Relaxed structures: Hf2Ti3Rh

In Hf2Ti3Rh, one Rh atom in 4 was replaced by Co or Ru. All runs used one cell of 24 atoms, in which the atoms and the lattice relaxed.

Hf2Ti3Rh (R-3m), relaxed in vdW-DF2 (VASP):
{"group": "R-3m", "cell": {"a": 5.632, "c": 12.426}, "sites": [["Hf", "6c", 0, 0, 0.3759], ["Rh", "3a", 0, 0, 0], ["Ti", "9d", 0, 0.5, 0.5]]}

Hf2Ti3Rh (R-3m), relaxed in HSE06 (our DFT code):
{"group": "R-3m", "cell": {"a": 5.548, "c": 12.165}, "sites": [["Hf", "6c", 0, 0, 0.3761], ["Rh", "3a", 0, 0, 0], ["Ti", "9d", 0, 0.5, 0.5]]}

Co substituting for Rh in Hf2Ti3Rh (R-3m), 1 in 4, relaxed in r2SCAN (our DFT code):
{"group": "R-3m", "cell": {"a": 11.087, "c": 12.018}, "sites": [["Co", "3a", 0, 0, 0], ["Hf", "6c", 0, 0, 0.3741], ["Hf", "18h", 0.0013, 0.5006, 0.3765], ["Rh", "9e", 0, 0.5, 0], ["Ti", "18g", 0, 0.2502, 0.5], ["Ti", "18h", 0.0821, 0.1642, 0.1584]]}

Co substituting for Rh in Hf2Ti3Rh (R-3m), 1 in 4, relaxed in PBEsol (our DFT code):
{"group": "R-3m", "cell": {"a": 10.959, "c": 11.939}, "sites": [["Co", "3a", 0, 0, 0], ["Hf", "6c", 0, 0, 0.374], ["Hf", "18h", 0.0013, 0.5006, 0.3762], ["Rh", "9e", 0, 0.5, 0], ["Ti", "18g", 0, 0.2503, 0.5], ["Ti", "18h", 0.0822, 0.1644, 0.1594]]}

Co substituting for Rh in Hf2Ti3Rh (R-3m), 1 in 4, relaxed in vdW-DF2 (VASP):
{"group": "R-3m", "cell": {"a": 11.254, "c": 12.316}, "sites": [["Co", "3a", 0, 0, 0], ["Hf", "6c", 0, 0, 0.3742], ["Hf", "18h", 0.0012, 0.5006, 0.3766], ["Rh", "9e", 0, 0.5, 0], ["Ti", "18g", 0, 0.25, 0.5], ["Ti", "18h", 0.0821, 0.1642, 0.1581]]}

Co substituting for Rh in Hf2Ti3Rh (R-3m), 1 in 4, relaxed in HSE06 (our DFT code):
{"group": "R-3m", "cell": {"a": 11.102, "c": 12.016}, "sites": [["Co", "3a", 0, 0, 0], ["Hf", "6c", 0, 0, 0.3736], ["Hf", "18h", 0.0019, 0.501, 0.3771], ["Rh", "9e", 0, 0.5, 0], ["Ti", "18g", 0, 0.2498, 0.5], ["Ti", "18h", 0.0819, 0.1638, 0.1558]]}

Ru substituting for Rh in Hf2Ti3Rh (R-3m), 1 in 4, relaxed in r2SCAN (our DFT code):
{"group": "R-3m", "cell": {"a": 11.108, "c": 12.086}, "sites": [["Hf", "6c", 0, 0, 0.3753], ["Hf", "18h", 0.0004, 0.5002, 0.3759], ["Rh", "9e", 0, 0.5, 0], ["Ru", "3a", 0, 0, 0], ["Ti", "18g", 0, 0.2495, 0.5], ["Ti", "18h", 0.0833, 0.1666, 0.1644]]}

Ru substituting for Rh in Hf2Ti3Rh (R-3m), 1 in 4, relaxed in PBEsol (our DFT code):
{"group": "R-3m", "cell": {"a": 10.975, "c": 12.018}, "sites": [["Hf", "6c", 0, 0, 0.3752], ["Hf", "18h", 0.0003, 0.5002, 0.3756], ["Rh", "9e", 0, 0.5, 0], ["Ru", "3a", 0, 0, 0], ["Ti", "18g", 0, 0.2496, 0.5], ["Ti", "18h", 0.0833, 0.1666, 0.1645]]}

Ru substituting for Rh in Hf2Ti3Rh (R-3m), 1 in 4, relaxed in vdW-DF2 (VASP):
{"group": "R-3m", "cell": {"a": 11.272, "c": 12.394}, "sites": [["Hf", "6c", 0, 0, 0.3756], ["Hf", "18h", 0.0002, 0.5001, 0.376], ["Rh", "9e", 0, 0.5, 0], ["Ru", "3a", 0, 0, 0], ["Ti", "18g", 0, 0.2495, 0.5], ["Ti", "18h", 0.0833, 0.1666, 0.1642]]}

Ru substituting for Rh in Hf2Ti3Rh (R-3m), 1 in 4, relaxed in HSE06 (our DFT code):
{"group": "R-3m", "cell": {"a": 11.132, "c": 12.05}, "sites": [["Hf", "6c", 0, 0, 0.3751], ["Hf", "18h", 0.0003, 0.5002, 0.3761], ["Rh", "9e", 0, 0.5, 0], ["Ru", "3a", 0, 0, 0], ["Ti", "18g", 0, 0.2491, 0.5], ["Ti", "18h", 0.0834, 0.1667, 0.1636]]}
